Relaxed structures from a DFT study of interstitial Cu at the triple Shockley stacking fault (5,3) on (0001) in SiC (P63mc); 4H polytype

They can include metastable forms, forms that only their symmetry keeps from distorting, and reference structures, such as a clean host or a free molecule. Many lattices were held, and may come from another functional. Learned potentials proposed many of the starting structures, and made any amorphous part.

A periodic cell with the fault and a point defect at one site (144 C, 1 Cu and 144 Si atoms, charge +1), relaxed in r2SCAN:
289
Lattice="9.2277 -5.3276 0 0 10.6552 0 -1.538 -0.8879 30.1988" pbc="T T T"
Si 4.613 -2.665 0.022
Si 7.688 -2.663 0.022
Si -0.001 0 0.021
Si 3.076 -0.001 0.022
Si 6.152 0 0.021
Si 1.536 2.664 0.022
Si 4.614 2.664 0.022
Si 7.691 2.665 0.022
Si -0.002 5.328 0.022
Si 3.075 5.328 0.021
Si 6.153 5.328 0.022
Si 1.538 7.99 0.022
C 4.615 -2.664 1.908
C 7.69 -2.663 1.908
C 0.001 0 1.908
C 3.077 0 1.908
C 6.153 0 1.908
C 1.539 2.664 1.908
C 4.615 2.664 1.908
C 7.691 2.665 1.908
C 0 5.328 1.908
C 3.077 5.328 1.908
C 6.153 5.328 1.908
C 1.539 7.991 1.908
Si 6.153 -3.552 2.534
Si 1.539 -0.888 2.533
Si 4.615 -0.888 2.533
Si 7.69 -0.888 2.534
Si 0.001 1.776 2.533
Si 3.077 1.776 2.533
Si 6.153 1.776 2.533
Si 1.539 4.44 2.533
Si 4.615 4.44 2.533
Si 7.691 4.44 2.534
Si 0.001 7.104 2.534
Si 3.077 7.103 2.534
C 6.153 -3.552 4.416
C 1.539 -0.888 4.415
C 4.615 -0.888 4.415
C 7.691 -0.888 4.416
C 0.001 1.776 4.415
C 3.077 1.776 4.415
C 6.153 1.776 4.415
C 1.539 4.44 4.415
C 4.615 4.44 4.415
C 7.691 4.44 4.416
C 0.001 7.103 4.416
C 3.077 7.103 4.416
Si 7.691 -4.44 5.046
Si 3.077 -1.776 5.046
Si 6.153 -1.776 5.046
Si 1.539 0.888 5.045
Si 4.615 0.888 5.045
Si 7.691 0.888 5.046
Si 0.001 3.551 5.045
Si 3.077 3.551 5.045
Si 6.153 3.551 5.045
Si 1.539 6.215 5.046
Si 4.615 6.215 5.046
Si 0.001 8.879 5.046
C 7.691 -4.441 6.936
C 3.077 -1.777 6.936
C 6.153 -1.777 6.936
C 1.539 0.887 6.936
C 4.615 0.887 6.936
C 7.691 0.887 6.936
C 0.001 3.551 6.936
C 3.077 3.551 6.936
C 6.153 3.551 6.936
C 1.539 6.214 6.936
C 4.615 6.215 6.936
C 0.001 8.878 6.936
Si 6.153 -3.553 7.557
Si 1.539 -0.889 7.557
Si 4.614 -0.889 7.557
Si 7.691 -0.889 7.557
Si 0.001 1.775 7.557
Si 3.077 1.775 7.557
Si 6.153 1.775 7.557
Si 1.539 4.438 7.557
Si 4.615 4.439 7.557
Si 7.691 4.439 7.557
Si 0.001 7.102 7.557
Si 3.077 7.103 7.557
C 6.153 -3.553 9.444
C 1.539 -0.889 9.444
C 4.614 -0.889 9.444
C 7.691 -0.889 9.444
C 0.001 1.775 9.444
C 3.077 1.775 9.444
C 6.153 1.775 9.444
C 1.539 4.438 9.444
C 4.615 4.438 9.444
C 7.692 4.439 9.444
C 0.001 7.102 9.444
C 3.077 7.102 9.444
Si 4.615 -2.665 10.064
Si 7.691 -2.665 10.065
Si 0.002 -0.001 10.066
Si 3.077 -0.001 10.066
Si 6.153 -0.001 10.064
Si 1.539 2.662 10.066
Si 4.615 2.662 10.065
Si 7.691 2.663 10.064
Si 0.002 5.326 10.064
Si 3.077 5.326 10.064
Si 6.154 5.326 10.064
Si 1.539 7.99 10.065
C 4.616 -2.665 11.954
C 7.692 -2.665 11.955
C 0.002 -0.001 11.957
C 3.077 -0.001 11.957
C 6.153 -0.001 11.953
C 1.54 2.662 11.957
C 4.616 2.662 11.955
C 7.692 2.663 11.954
C 0.002 5.326 11.954
C 3.078 5.326 11.954
C 6.154 5.326 11.954
C 1.54 7.99 11.955
Si 7.692 -4.441 12.574
Si 3.078 -1.777 12.574
Si 6.154 -1.777 12.572
Si 1.54 0.887 12.577
Si 4.616 0.887 12.574
Si 7.692 0.887 12.57
Si 0.002 3.551 12.574
Si 3.078 3.551 12.574
Si 6.154 3.55 12.572
Si 1.54 6.214 12.572
Si 4.616 6.214 12.57
Si 0.002 8.878 12.574
C 7.691 -4.441 14.467
C 3.079 -1.778 14.467
C 6.154 -1.777 14.464
C 1.54 0.887 14.472
C 4.617 0.887 14.467
C 7.692 0.887 14.459
C 0.002 3.551 14.467
C 3.078 3.551 14.467
C 6.154 3.55 14.464
C 1.54 6.215 14.464
C 4.616 6.214 14.459
C 0.002 8.878 14.467
Si 6.151 -3.554 15.079
Si 1.54 -0.892 15.084
Si 4.618 -0.89 15.083
Si 7.691 -0.886 15.078
Si 0 1.776 15.084
Si 3.08 1.776 15.084
Si 6.157 1.774 15.078
Si 1.54 4.441 15.083
Si 4.617 4.442 15.079
Si 7.69 4.437 15.083
Si 0 7.1 15.079
Si 3.08 7.1 15.079
C 6.145 -3.554 16.971
C 1.539 -0.896 16.982
C 4.618 -0.891 16.975
C 7.688 -0.883 16.97
C -0.005 1.778 16.982
C 3.083 1.778 16.982
C 6.161 1.774 16.971
C 1.539 4.442 16.976
C 4.619 4.445 16.971
C 7.688 4.436 16.975
C -0.003 7.096 16.971
C 3.081 7.096 16.971
Si 4.611 -2.666 17.603
Si 7.671 -2.654 17.574
Si -0.005 -0.005 17.591
Si 3.083 -0.005 17.591
Si 6.151 0.002 17.603
Si 1.539 2.669 17.591
Si 4.636 2.674 17.574
Si 7.695 2.662 17.603
Si -0.001 5.323 17.603
Si 3.08 5.323 17.603
Si 6.155 5.33 17.603
Si 1.539 7.967 17.574
C 4.599 -2.667 19.504
C 7.607 -2.617 19.471
C -0.024 -0.016 19.484
C 3.1 -0.015 19.484
C 6.146 0.012 19.504
C 1.538 2.69 19.484
C 4.697 2.711 19.471
C 7.704 2.661 19.505
C -0.009 5.314 19.504
C 3.084 5.314 19.505
C 6.158 5.34 19.505
C 1.538 7.894 19.472
Si 6.119 -3.551 20.138
Si 1.537 -1.063 20.061
Si 4.623 -0.894 20.139
Si 7.672 -0.862 20.138
Si 6.184 1.776 20.138
Si -0.151 1.861 20.061
Si 3.227 1.862 20.06
Si 1.538 4.448 20.139
Si 7.681 4.433 20.139
Si 4.631 4.466 20.139
Si -0.015 7.073 20.139
Si 3.091 7.073 20.139
Cu 1.539 0.888 20.81
C 6.145 -3.551 22.024
C 4.613 -0.889 22.026
C 7.684 -0.886 22.024
C 6.156 1.777 22.024
C 1.537 4.438 22.026
C 4.617 4.442 22.024
C 7.689 4.438 22.026
C -0.002 7.096 22.024
C 3.076 7.097 22.024
C 1.537 -0.92 22.051
C -0.028 1.79 22.051
C 3.102 1.79 22.051
Si 7.674 -4.445 22.667
Si 3.086 -1.787 22.667
Si 6.15 -1.777 22.662
Si 4.627 0.883 22.668
Si 7.689 0.887 22.663
Si -0.005 3.565 22.668
Si 3.079 3.565 22.668
Si 6.151 3.551 22.662
Si 1.537 6.214 22.662
Si 4.613 6.214 22.662
Si -0.012 8.868 22.667
Si 1.537 0.886 22.874
C 6.152 -1.778 24.545
C 7.689 0.887 24.544
C 6.149 3.55 24.545
C 1.537 6.217 24.545
C 4.613 6.215 24.544
C 7.687 -4.443 24.552
C 3.078 -1.777 24.551
C 4.614 0.884 24.552
C 0 3.553 24.552
C 3.073 3.554 24.552
C -0.004 8.878 24.551
C 1.537 0.887 24.664
Si 4.617 -2.667 25.187
Si 7.688 -2.664 25.187
Si -0.026 -0.015 25.22
Si 3.1 -0.015 25.22
Si 6.155 -0.003 25.187
Si 1.537 2.692 25.221
Si 4.613 2.663 25.187
Si 7.685 2.661 25.187
Si -0.001 5.331 25.187
Si 3.075 5.331 25.187
Si 6.147 5.325 25.187
Si 1.537 7.99 25.187
C 4.615 -2.665 27.073
C 7.69 -2.665 27.074
C -0.008 -0.004 27.093
C 3.082 -0.004 27.093
C 6.153 -0.001 27.073
C 1.537 2.671 27.093
C 4.612 2.663 27.074
C 7.687 2.662 27.073
C -0.001 5.329 27.073
C 3.075 5.329 27.073
C 6.149 5.326 27.073
C 1.537 7.992 27.074
Si 7.683 -4.439 27.711
Si 3.077 -1.782 27.711
Si 6.151 -1.777 27.704
Si 1.537 0.887 27.712
Si 4.618 0.889 27.711
Si 7.689 0.888 27.704
Si -0.005 3.556 27.711
Si 3.079 3.556 27.711
Si 6.15 3.551 27.704
Si 1.537 6.216 27.704
Si 4.613 6.215 27.704
Si -0.003 8.874 27.711
C 7.687 -4.439 29.588
C 3.076 -1.778 29.588
C 6.151 -1.776 29.584
C 1.537 0.888 29.588
C 4.615 0.889 29.588
C 7.689 0.888 29.584
C -0.002 3.553 29.588
C 3.077 3.553 29.588
C 6.152 3.552 29.584
C 1.538 6.215 29.584
C 4.613 6.216 29.584
C -0.001 8.877 29.588

A periodic cell with the fault and a point defect at one site (144 C, 1 Cu and 144 Si atoms, charge +1), relaxed in r2SCAN:
289
Lattice="9.2277 -5.3276 0 0 10.6552 0 -1.538 -0.8879 30.1988" pbc="T T T"
Si 4.614 -2.663 0.005
Si 7.69 -2.663 0.005
Si 0 0 0.005
Si 3.076 0 0.005
Si 6.152 0 0.005
Si 1.538 2.664 0.005
Si 4.614 2.664 0.005
Si 7.69 2.664 0.005
Si 0 5.328 0.005
Si 3.076 5.328 0.005
Si 6.152 5.328 0.005
Si 1.538 7.992 0.005
C 4.614 -2.663 1.897
C 7.69 -2.663 1.897
C 0 0 1.897
C 3.076 0 1.898
C 6.152 0 1.897
C 1.538 2.664 1.898
C 4.614 2.664 1.897
C 7.69 2.664 1.897
C 0 5.328 1.897
C 3.076 5.328 1.897
C 6.152 5.328 1.897
C 1.538 7.992 1.897
Si 6.152 -3.551 2.516
Si 1.538 -0.888 2.516
Si 4.614 -0.888 2.516
Si 7.69 -0.888 2.516
Si 0 1.776 2.516
Si 3.076 1.776 2.516
Si 6.152 1.776 2.515
Si 1.538 4.44 2.516
Si 4.614 4.44 2.516
Si 7.69 4.44 2.516
Si 0 7.104 2.516
Si 3.076 7.104 2.516
C 6.151 -3.552 4.404
C 1.536 -0.888 4.404
C 4.614 -0.888 4.404
C 7.69 -0.888 4.404
C -0.001 1.775 4.404
C 3.075 1.776 4.404
C 6.151 1.775 4.404
C 1.538 4.44 4.404
C 4.613 4.44 4.404
C 7.688 4.439 4.404
C -0.001 7.103 4.404
C 3.075 7.104 4.404
Si 7.688 -4.44 5.028
Si 3.075 -1.775 5.026
Si 6.152 -1.777 5.028
Si 1.537 0.888 5.028
Si 4.613 0.888 5.028
Si 7.69 0.887 5.028
Si 0 3.551 5.026
Si 3.075 3.552 5.028
Si 6.15 3.551 5.026
Si 1.537 6.216 5.028
Si 4.613 6.216 5.028
Si -0.002 8.878 5.028
C 7.687 -4.442 6.925
C 3.075 -1.772 6.922
C 6.153 -1.777 6.925
C 1.536 0.887 6.924
C 4.613 0.887 6.924
C 7.69 0.886 6.925
C 0.002 3.549 6.922
C 6.147 3.549 6.922
C 3.075 3.552 6.924
C 1.537 6.217 6.925
C 4.612 6.217 6.925
C -0.003 8.878 6.925
Si 6.151 -3.552 7.543
Si 1.535 -0.889 7.537
Si 4.615 -0.888 7.537
Si 7.695 -0.892 7.536
Si -0.002 1.774 7.537
Si 3.075 1.775 7.539
Si 6.152 1.774 7.537
Si 1.538 4.441 7.537
Si 4.612 4.441 7.537
Si 7.682 4.436 7.536
Si -0.001 7.103 7.543
Si 3.075 7.11 7.536
C 6.151 -3.552 9.438
C 1.531 -0.888 9.432
C 4.619 -0.887 9.432
C 7.703 -0.897 9.427
C -0.003 1.77 9.432
C 3.075 1.775 9.434
C 6.153 1.77 9.432
C 1.541 4.444 9.432
C 4.609 4.444 9.432
C 7.674 4.431 9.427
C -0.001 7.103 9.438
C 3.075 7.12 9.427
Si -0.021 -0.012 10.026
Si 3.075 -0.003 10.042
Si 6.171 -0.012 10.026
Si 1.534 2.665 10.042
Si 4.616 2.665 10.042
Si 3.075 5.35 10.026
Si 4.617 -2.66 10.058
Si 7.691 -2.67 10.058
Si 7.687 2.658 10.058
Si 0.005 5.328 10.058
Si 6.145 5.328 10.058
Si 1.534 7.995 10.058
C -0.085 -0.049 11.92
C 3.076 -0.027 11.932
C 6.236 -0.049 11.92
C 1.514 2.677 11.932
C 4.637 2.677 11.932
C 3.076 5.425 11.92
C 4.622 -2.651 11.955
C 7.696 -2.678 11.955
C 7.683 2.65 11.955
C 0.015 5.328 11.955
C 6.136 5.328 11.955
C 1.529 8.004 11.955
Si 1.383 0.798 12.515
Si 4.768 0.798 12.515
Si 3.076 3.73 12.515
Si 7.656 -4.442 12.59
Si 3.076 -1.785 12.59
Si 6.17 -1.804 12.59
Si 7.723 0.886 12.59
Si -0.008 3.556 12.59
Si 6.159 3.556 12.59
Si 1.523 6.245 12.59
Si 4.629 6.245 12.59
Si -0.019 8.851 12.59
Cu 3.076 1.775 13.242
C 7.685 -4.442 14.476
C 3.076 -1.776 14.478
C 6.156 -1.779 14.476
C 1.512 0.873 14.502
C 4.64 0.873 14.502
C 7.695 0.886 14.476
C 0.001 3.551 14.478
C 3.076 3.582 14.502
C 6.152 3.551 14.478
C 1.538 6.221 14.476
C 4.615 6.221 14.476
C -0.004 8.876 14.476
Si 6.152 -3.552 15.114
Si 1.535 -0.903 15.119
Si 4.618 -0.903 15.119
Si 7.691 -0.888 15.113
Si -0.014 1.78 15.119
Si 6.167 1.78 15.119
Si 1.527 4.45 15.119
Si 4.625 4.45 15.119
Si 7.69 4.439 15.113
Si 0 7.103 15.114
Si 3.076 7.104 15.113
Si 3.076 1.776 15.317
C 6.153 -3.551 16.996
C 1.541 -0.89 17.003
C 4.614 -0.89 17.003
C 7.689 -0.887 16.996
C 0 1.779 17.003
C 6.155 1.779 17.003
C 1.536 4.44 17.003
C 4.618 4.44 17.003
C 7.693 4.441 16.996
C 0.001 7.104 16.996
C 3.077 7.102 16.996
C 3.077 1.776 17.11
Si 4.615 -2.668 17.638
Si 7.687 -2.661 17.638
Si 0.001 0 17.639
Si 6.154 0 17.639
Si 7.695 2.666 17.638
Si -0.002 5.33 17.638
Si 3.077 5.329 17.639
Si 6.157 5.33 17.638
Si 1.539 7.987 17.638
Si 3.077 -0.027 17.67
Si 1.515 2.678 17.67
Si 4.639 2.678 17.67
C 4.615 -2.665 19.525
C 7.69 -2.663 19.525
C 0.002 0.001 19.526
C 3.077 -0.007 19.543
C 6.152 0.001 19.526
C 1.533 2.668 19.543
C 4.622 2.668 19.543
C 7.693 2.665 19.525
C 0 5.329 19.525
C 3.077 5.327 19.526
C 6.155 5.329 19.525
C 1.539 7.99 19.525
Si 6.153 -3.551 20.156
Si 1.536 -0.892 20.162
Si 4.619 -0.892 20.162
Si 7.691 -0.887 20.156
Si -0.004 1.775 20.162
Si 3.077 1.776 20.163
Si 6.158 1.775 20.162
Si 1.537 4.445 20.162
Si 4.617 4.445 20.162
Si 7.692 4.44 20.156
Si 0.001 7.104 20.156
Si 3.077 7.103 20.156
C 6.153 -3.552 22.036
C 1.537 -0.889 22.039
C 4.616 -0.889 22.039
C 7.691 -0.888 22.036
C -0.001 1.775 22.039
C 3.077 1.776 22.04
C 6.154 1.775 22.039
C 1.539 4.442 22.04
C 4.615 4.442 22.04
C 7.69 4.44 22.036
C 0.001 7.104 22.036
C 3.077 7.104 22.036
Si 7.689 -4.44 22.667
Si 3.077 -1.776 22.667
Si 6.154 -1.777 22.667
Si 1.538 0.887 22.667
Si 4.616 0.887 22.668
Si 7.692 0.887 22.667
Si 0 3.552 22.667
Si 3.077 3.553 22.668
Si 6.153 3.552 22.667
Si 1.539 6.217 22.667
Si 4.615 6.217 22.667
Si 0 8.879 22.667
C 7.69 -4.44 24.548
C 3.076 -1.776 24.548
C 6.153 -1.776 24.548
C 1.538 0.888 24.548
C 4.615 0.888 24.548
C 7.691 0.888 24.548
C 0.001 3.552 24.548
C 3.077 3.552 24.548
C 6.152 3.552 24.548
C 1.539 6.216 24.548
C 4.614 6.216 24.548
C 0 8.879 24.548
Si 4.615 -2.663 25.18
Si 7.691 -2.664 25.18
Si 0 0 25.18
Si 3.077 0 25.18
Si 6.153 0 25.18
Si 1.539 2.664 25.18
Si 4.615 2.664 25.18
Si 7.69 2.664 25.18
Si 0.001 5.328 25.18
Si 3.077 5.328 25.18
Si 6.152 5.328 25.18
Si 1.538 7.992 25.18
C 4.614 -2.663 27.068
C 7.69 -2.664 27.068
C 0 0 27.068
C 3.076 0 27.068
C 6.152 0 27.068
C 1.538 2.664 27.068
C 4.614 2.664 27.068
C 7.69 2.664 27.068
C 0 5.328 27.068
C 3.076 5.328 27.068
C 6.152 5.328 27.068
C 1.538 7.992 27.068
Si 7.69 -4.439 27.691
Si 3.076 -1.776 27.691
Si 6.152 -1.776 27.691
Si 1.538 0.888 27.691
Si 4.614 0.888 27.691
Si 7.69 0.888 27.691
Si 0 3.552 27.691
Si 3.076 3.552 27.691
Si 6.152 3.552 27.691
Si 1.538 6.216 27.691
Si 4.614 6.216 27.691
Si 0 8.88 27.691
C 7.69 -4.439 29.576
C 3.076 -1.775 29.576
C 6.152 -1.775 29.576
C 1.538 0.888 29.576
C 4.614 0.888 29.576
C 7.69 0.888 29.576
C 0 3.552 29.576
C 3.076 3.552 29.576
C 6.152 3.552 29.576
C 1.538 6.216 29.576
C 4.614 6.216 29.576
C 0 8.88 29.576

A periodic cell with the fault and a point defect at one site (144 C, 1 Cu and 144 Si atoms, charge +1), relaxed in r2SCAN:
289
Lattice="9.2277 -5.3276 0 0 10.6552 0 -1.538 -0.8879 30.1988" pbc="T T T"
C 0.004 0.003 1.815
C 4.617 -2.662 1.893
C 7.674 -2.643 1.879
C 3.106 0.009 1.879
C 6.155 0.002 1.892
C 7.686 2.64 1.879
C 1.561 2.685 1.879
C 4.617 2.666 1.893
C 0.003 5.33 1.893
C 3.079 5.33 1.892
C 6.129 5.337 1.879
C 1.548 7.967 1.879
Si 1.623 -0.933 2.445
Si 0.003 1.872 2.445
Si 7.611 4.395 2.445
Si 6.15 -3.547 2.517
Si 4.632 -0.889 2.521
Si 7.689 -0.872 2.521
Si 3.084 1.781 2.517
Si 6.145 1.767 2.521
Si 4.603 4.438 2.521
Si 1.546 4.456 2.521
Si 0.003 7.1 2.517
Si 3.089 7.095 2.521
Cu 0.003 0 3.789
C 6.129 -3.536 4.407
C 1.607 -0.925 4.437
C 4.622 -0.885 4.411
C 7.688 -0.882 4.411
C 3.103 1.791 4.408
C 6.152 1.771 4.411
C 0.002 1.854 4.437
C 1.544 4.445 4.411
C 4.61 4.442 4.411
C 7.625 4.403 4.437
C 0.002 7.076 4.407
C 3.08 7.099 4.411
Si 7.608 -4.39 5.119
Si 3.11 -1.793 5.062
Si 6.153 -1.763 5.052
Si 1.624 0.938 5.12
Si 4.627 0.885 5.052
Si 7.682 0.882 5.052
Si 6.122 3.534 5.061
Si 0.002 3.59 5.062
Si 3.079 3.565 5.052
Si 1.549 6.21 5.052
Si 4.605 6.212 5.052
Si 0.002 8.783 5.12
C 3.085 -1.78 6.946
C 6.154 -1.775 6.943
C 4.614 0.887 6.943
C 7.69 0.889 6.943
C 6.145 3.548 6.946
C 0.001 3.561 6.946
C 3.075 3.553 6.943
C 1.54 6.217 6.943
C 4.615 6.215 6.943
C 7.684 -4.436 6.971
C 1.545 0.892 6.971
C 0.001 8.873 6.971
Si 6.141 -3.544 7.591
Si 1.549 -0.894 7.584
Si 4.617 -0.887 7.579
Si 7.689 -0.885 7.579
Si 0.001 1.788 7.584
Si 3.088 1.783 7.591
Si 6.151 1.774 7.579
Si 1.54 4.443 7.579
Si 4.612 4.44 7.579
Si 7.68 4.434 7.584
Si 0.001 7.09 7.591
Si 3.078 7.101 7.579
C 6.149 -3.55 9.463
C 1.54 -0.889 9.459
C 4.615 -0.887 9.458
C 7.689 -0.887 9.458
C 0 1.778 9.459
C 3.079 1.778 9.464
C 6.152 1.775 9.458
C 1.539 4.44 9.458
C 4.614 4.441 9.458
C 7.688 4.439 9.459
C 0 7.1 9.464
C 3.076 7.103 9.458
Si 4.612 -2.662 10.093
Si 7.689 -2.662 10.092
Si 0.001 0 10.089
Si 3.078 0.001 10.092
Si 6.152 0 10.091
Si 1.539 2.666 10.092
Si 4.617 2.666 10.093
Si 7.689 2.663 10.092
Si 0 5.325 10.093
Si 3.076 5.328 10.091
Si 6.15 5.328 10.092
Si 1.539 7.99 10.092
C 4.614 -2.662 11.972
C 7.691 -2.663 11.971
C 0.001 0.001 11.969
C 3.077 0.001 11.971
C 6.153 0.001 11.971
C 1.539 2.665 11.971
C 4.616 2.665 11.972
C 7.691 2.664 11.971
C 0.001 5.327 11.972
C 3.077 5.328 11.971
C 6.153 5.328 11.971
C 1.539 7.992 11.971
Si 7.691 -4.439 12.6
Si 3.077 -1.775 12.602
Si 6.153 -1.775 12.601
Si 1.539 0.889 12.6
Si 4.616 0.889 12.601
Si 7.691 0.888 12.601
Si 0.001 3.552 12.602
Si 3.078 3.553 12.601
Si 6.153 3.553 12.602
Si 1.539 6.216 12.601
Si 4.615 6.217 12.601
Si 0.001 8.88 12.6
C 7.692 -4.438 14.482
C 3.078 -1.774 14.483
C 6.154 -1.775 14.482
C 1.54 0.889 14.482
C 4.616 0.889 14.482
C 7.692 0.889 14.482
C 0.002 3.553 14.483
C 3.078 3.553 14.482
C 6.154 3.553 14.483
C 1.54 6.217 14.482
C 4.616 6.217 14.482
C 0.002 8.881 14.482
Si 6.154 -3.55 15.109
Si 1.54 -0.886 15.11
Si 4.616 -0.886 15.11
Si 7.692 -0.887 15.11
Si 0.002 1.777 15.11
Si 3.078 1.777 15.11
Si 6.154 1.777 15.11
Si 1.54 4.441 15.11
Si 4.616 4.441 15.11
Si 7.692 4.441 15.109
Si 0.002 7.105 15.109
Si 3.078 7.105 15.11
C 6.155 -3.55 16.992
C 1.541 -0.886 16.992
C 4.617 -0.886 16.992
C 7.693 -0.886 16.992
C 0.003 1.778 16.992
C 3.079 1.778 16.992
C 6.155 1.778 16.992
C 1.541 4.442 16.992
C 4.617 4.442 16.992
C 7.693 4.442 16.992
C 0.004 7.106 16.992
C 3.079 7.106 16.992
Si 4.617 -2.662 17.622
Si 7.693 -2.662 17.622
Si 0.004 0.002 17.623
Si 3.079 0.002 17.622
Si 6.155 0.002 17.622
Si 1.541 2.666 17.622
Si 4.618 2.666 17.622
Si 7.693 2.666 17.622
Si 0.004 5.33 17.622
Si 3.08 5.33 17.622
Si 6.155 5.33 17.622
Si 1.542 7.994 17.622
C 4.618 -2.661 19.513
C 7.694 -2.661 19.513
C 0.004 0.003 19.513
C 3.08 0.003 19.513
C 6.156 0.003 19.513
C 1.542 2.666 19.513
C 4.618 2.666 19.513
C 7.694 2.666 19.513
C 0.004 5.33 19.513
C 3.08 5.33 19.513
C 6.156 5.33 19.513
C 1.542 7.994 19.513
Si 6.156 -3.549 20.134
Si 1.542 -0.885 20.134
Si 4.618 -0.885 20.134
Si 7.694 -0.885 20.134
Si 0.004 1.778 20.134
Si 3.08 1.778 20.134
Si 6.156 1.778 20.134
Si 1.542 4.442 20.134
Si 4.618 4.442 20.134
Si 7.694 4.442 20.135
Si 0.004 7.106 20.134
Si 3.08 7.106 20.134
C 6.156 -3.549 22.021
C 1.542 -0.885 22.021
C 4.618 -0.885 22.021
C 7.694 -0.885 22.021
C 0.004 1.778 22.021
C 3.08 1.778 22.021
C 6.156 1.778 22.021
C 1.542 4.442 22.021
C 4.618 4.442 22.021
C 7.693 4.442 22.021
C 0.004 7.106 22.021
C 3.08 7.106 22.021
Si 7.694 -4.437 22.643
Si 3.08 -1.773 22.642
Si 6.156 -1.773 22.642
Si 1.542 0.891 22.642
Si 4.618 0.89 22.642
Si 7.694 0.891 22.642
Si 0.004 3.554 22.642
Si 3.08 3.554 22.642
Si 6.155 3.554 22.643
Si 1.542 6.218 22.642
Si 4.618 6.218 22.642
Si 0.004 8.882 22.643
C 7.694 -4.436 24.532
C 3.08 -1.773 24.531
C 6.156 -1.773 24.531
C 1.542 0.891 24.531
C 4.618 0.891 24.531
C 7.694 0.891 24.531
C 0.004 3.555 24.531
C 3.08 3.555 24.531
C 6.155 3.554 24.532
C 1.542 6.218 24.531
C 4.618 6.219 24.531
C 0.004 8.882 24.532
Si 4.618 -2.661 25.155
Si 7.694 -2.66 25.155
Si 0.004 0.003 25.155
Si 3.08 0.003 25.155
Si 6.155 0.003 25.155
Si 1.542 2.667 25.155
Si 4.617 2.666 25.155
Si 7.694 2.666 25.155
Si 0.004 5.331 25.155
Si 3.08 5.33 25.155
Si 6.156 5.331 25.155
Si 1.543 7.994 25.155
C 4.619 -2.66 27.052
C 7.694 -2.658 27.051
C 0.005 0.003 27.053
C 3.08 0.002 27.052
C 6.155 0.004 27.052
C 1.541 2.667 27.052
C 4.616 2.665 27.051
C 7.694 2.667 27.053
C 0.005 5.332 27.052
C 3.081 5.33 27.052
C 6.156 5.331 27.052
C 1.545 7.993 27.051
Si 7.694 -4.433 27.663
Si 3.082 -1.774 27.668
Si 6.156 -1.771 27.668
Si 1.543 0.892 27.666
Si 4.616 0.89 27.668
Si 7.694 0.89 27.666
Si 0.004 3.557 27.668
Si 3.078 3.554 27.668
Si 6.153 3.553 27.664
Si 1.544 6.217 27.668
Si 4.617 6.219 27.666
Si 0.008 8.88 27.663
C 7.694 -4.431 29.557
C 3.083 -1.774 29.561
C 6.156 -1.77 29.561
C 1.545 0.892 29.559
C 4.616 0.889 29.561
C 7.694 0.887 29.559
C 0.005 3.558 29.561
C 3.077 3.553 29.561
C 6.151 3.552 29.557
C 1.545 6.216 29.561
C 4.615 6.22 29.559
C 0.009 8.879 29.557
Si -1.534 -0.885 30.15
Si 3.079 -3.548 30.19
Si 6.149 -3.543 30.176
Si 1.551 -0.882 30.176
Si 4.618 -0.885 30.19
Si 0.011 1.784 30.175
Si 3.081 1.779 30.19
Si 6.155 1.77 30.176
Si -1.534 4.441 30.19
Si 1.542 4.442 30.19
Si 4.61 4.446 30.176
Si 0.006 7.097 30.176
